Relaxed point defects in Hf5ZrN5 (C2/m)

Each is one defect in a periodic cell, named by the atoms that it adds and removes. Nearby atoms may have rearranged, and its site needn't be the most stable one. Unless it was free, the lattice is the bulk crystal's, which may come from another functional.

Ca in place of one Hf atom (CaHf29N30Zr6), relaxed in r2SCAN:
66
Lattice="-3.0138 6.8659 -6.0435 -6.0276 0 -12.0871 -10.1001 0 -0.0016" pbc="T T T"
Hf -18.117 4.577 -16.103
N -13.048 4.579 -16.103
Zr -15.111 4.584 -15.117
N -10.056 4.585 -15.119
Hf -12.1 4.576 -14.113
N -7.064 4.577 -14.114
Hf -14.07 2.283 -13.097
N -9.038 2.288 -13.078
N -14.097 4.579 -13.084
Hf -9.018 4.578 -13.11
Hf -16.121 0 -12.082
Hf -11.069 2.33 -12.092
Hf -6.028 4.577 -12.086
Ca -13.083 0 -11.098
N -8.062 0 -11.087
Hf -8.085 2.29 -11.072
N -13.107 2.365 -11.099
Hf -13.13 4.603 -11.074
N -8.061 4.58 -11.094
Hf -15.103 2.289 -10.059
N -10.034 2.287 -10.059
N -15.086 4.577 -10.063
Hf -10.059 4.577 -10.061
Hf -10.04 0 -10.026
N -5.051 0 -10.04
Zr -12.097 2.282 -9.074
N -7.042 2.281 -9.075
N -12.099 4.58 -9.059
Zr -7.053 4.578 -9.059
N -12.059 0 -8.999
Zr -7.06 0 -9.045
Hf -14.131 0 -8.089
N -9.114 0 -8.057
Hf -9.086 2.29 -8.069
N -4.05 2.289 -8.071
N -9.109 4.582 -8.071
Hf -4.035 4.575 -8.075
Hf -6.004 2.288 -7.067
Hf -11.056 4.582 -7.053
Hf -11.047 0 -7.033
N -6.019 0 -7.036
N -11.083 2.287 -7.04
N -6.024 4.578 -7.034
Hf -8.059 0 -6.047
Hf -3.014 2.289 -6.042
Hf -8.056 4.536 -6.049
N -10.109 0 -5.05
N -5.048 2.286 -5.05
N -10.094 4.501 -5.055
Hf -5.054 0 -5.039
Hf -10.116 2.263 -5.031
Hf -5.071 4.575 -5.028
N -7.014 0 -4.025
Hf -2.003 0 -4.009
N -12.073 2.289 -4.019
Hf -7.046 2.289 -4.018
Zr -9.099 0 -3.057
N -4.038 0 -3.022
N -9.085 2.286 -3.015
Zr -4.039 2.288 -3.016
Hf -6.088 0 -2.063
N -1.041 0 -2.016
N -6.095 2.284 -2.027
Hf -1.021 2.291 -2.031
N -8.091 0 -1.076
Hf -3.022 0 -1.005

Ca in place of one Zr atom (CaHf30N30Zr5), relaxed in r2SCAN:
66
Lattice="-3.0138 6.8659 -6.0435 -6.0276 0 -12.0871 -10.1001 0 -0.0016" pbc="T T T"
Hf -18.122 4.58 -16.103
N -13.045 4.58 -16.104
N -10.059 4.518 -15.109
Zr -15.11 4.578 -15.11
Hf -12.097 4.58 -14.117
N -7.074 4.58 -14.114
Hf -14.073 2.288 -13.106
N -9.04 2.29 -13.085
N -14.087 4.579 -13.08
Hf -9.028 4.584 -13.105
Hf -11.072 2.294 -12.086
Hf -6.033 4.572 -12.089
Hf -13.095 0 -11.086
N -8.093 0 -11.141
N -13.118 2.287 -11.097
Hf -8.077 2.282 -11.07
Hf -13.132 4.578 -11.07
N -8.065 4.576 -11.09
N -15.032 0 -10.094
Hf -10.054 0 -10.061
Hf -15.109 2.286 -10.059
N -10.032 2.286 -10.061
N -15.088 4.574 -10.059
Hf -10.058 4.573 -10.063
N -12.096 0 -9.067
Ca -7.046 0 -9.066
Zr -12.096 2.288 -9.067
N -7.046 2.348 -9.066
N -12.096 4.577 -9.067
Zr -7.046 4.601 -9.066
Hf -4.037 0 -8.07
Hf -9.083 2.286 -8.074
N -4.06 2.286 -8.071
N -9.104 4.574 -8.074
Hf -4.034 4.573 -8.068
N -9.159 0 -8.04
Hf -6.014 2.282 -7.062
Hf -11.059 4.578 -7.063
Hf -11.096 0 -7.047
N -5.999 0 -6.991
N -11.073 2.287 -7.036
N -6.026 4.576 -7.042
Hf -8.07 0 -6.039
Hf -3.019 2.294 -6.046
Hf -8.058 4.572 -6.042
N -10.106 0 -5.057
N -10.104 4.579 -5.053
Hf -5.06 0 -5.012
Hf -10.119 2.288 -5.027
N -5.052 2.29 -5.046
Hf -5.063 4.584 -5.026
Hf -12.09 0 -4.022
N -7.016 0 -4.019
N -12.074 2.292 -4.015
Hf -7.044 2.293 -4.019
Zr -9.082 0 -3.023
N -4.032 0 -3.022
N -9.082 2.289 -3.023
Zr -4.032 2.265 -3.022
Hf -6.074 0 -2.024
N -1.048 0 -2.026
N -6.09 2.292 -2.031
Hf -1.02 2.293 -2.025
N -8.058 0 -0.989
Hf -3.004 0 -1.032
Hf -10.094 0 -0.007

Ca in place of one N atom (CaHf30N29Zr6), relaxed in r2SCAN:
66
Lattice="-3.0138 6.8659 -6.0435 -6.0276 0 -12.0871 -10.1001 0 -0.0016" pbc="T T T"
N -13.027 4.544 -16.081
Zr -15.155 4.617 -15.109
N -10.104 4.554 -15.078
N -7.077 4.528 -14.077
Hf -12.114 4.57 -14.097
Hf -14.099 2.244 -13.054
N -9.057 2.285 -13.077
N -14.11 4.56 -13.078
Hf -9.025 4.583 -13.094
Hf -11.04 2.383 -12.104
Hf -6.061 4.59 -12.086
Hf -12.272 0 -11.488
N -8.1 0 -11.101
N -13.15 2.219 -11.07
Hf -8.065 2.289 -11.06
Hf -13.164 4.589 -11.063
N -8.102 4.571 -11.066
Ca -14.28 0 -10.504
Hf -9.959 0 -10
N -10.013 2.322 -10.037
Hf -5.101 2.466 -10.001
Hf -10.1 4.568 -10.045
N -5.016 4.63 -10.042
N -12.132 0 -9.156
Zr -7.027 0 -9.067
Zr -12.141 2.249 -9.066
N -12.122 4.56 -9.056
Zr -7.085 4.582 -9.062
N -7.09 2.311 -9.034
Hf -9.1 2.295 -8.054
N -9.134 4.547 -8.093
Hf -4.051 4.586 -8.063
N -9.103 0 -8.006
N -4.063 2.338 -8.034
Hf -4.024 0 -7.789
Hf -6.011 2.283 -7.05
Hf -11.094 0 -7.035
N -6.091 0 -6.994
N -11.096 2.306 -7.035
Hf -11.085 4.622 -7.011
N -6.043 4.581 -7.034
Hf -8.027 4.483 -6.06
Hf -8.101 0 -6.03
Hf -3.047 2.276 -6.043
N -10.137 0 -5.049
Hf -5.096 0 -5.018
Hf -10.151 2.277 -5.02
N -5.088 2.295 -5.023
N -10.136 4.647 -5.026
Hf -5.051 4.577 -5.017
N -7.088 0 -4.058
Hf -2.032 0 -4.005
N -2.002 2.235 -3.999
Hf -7.086 2.298 -4.002
Hf -2.087 4.399 -3.957
Zr -9.115 0 -3.037
N -4.059 0 -3.018
N -9.108 2.306 -3.013
Zr -4.072 2.284 -3.018
Hf -6.067 0 -2.14
N -1.117 0 -2.059
N -6.121 2.318 -2.049
Hf -1.037 2.28 -2.019
Hf -3.113 0 -0.982
N -8.027 0 -0.918
Hf -0.176 0 -0.133
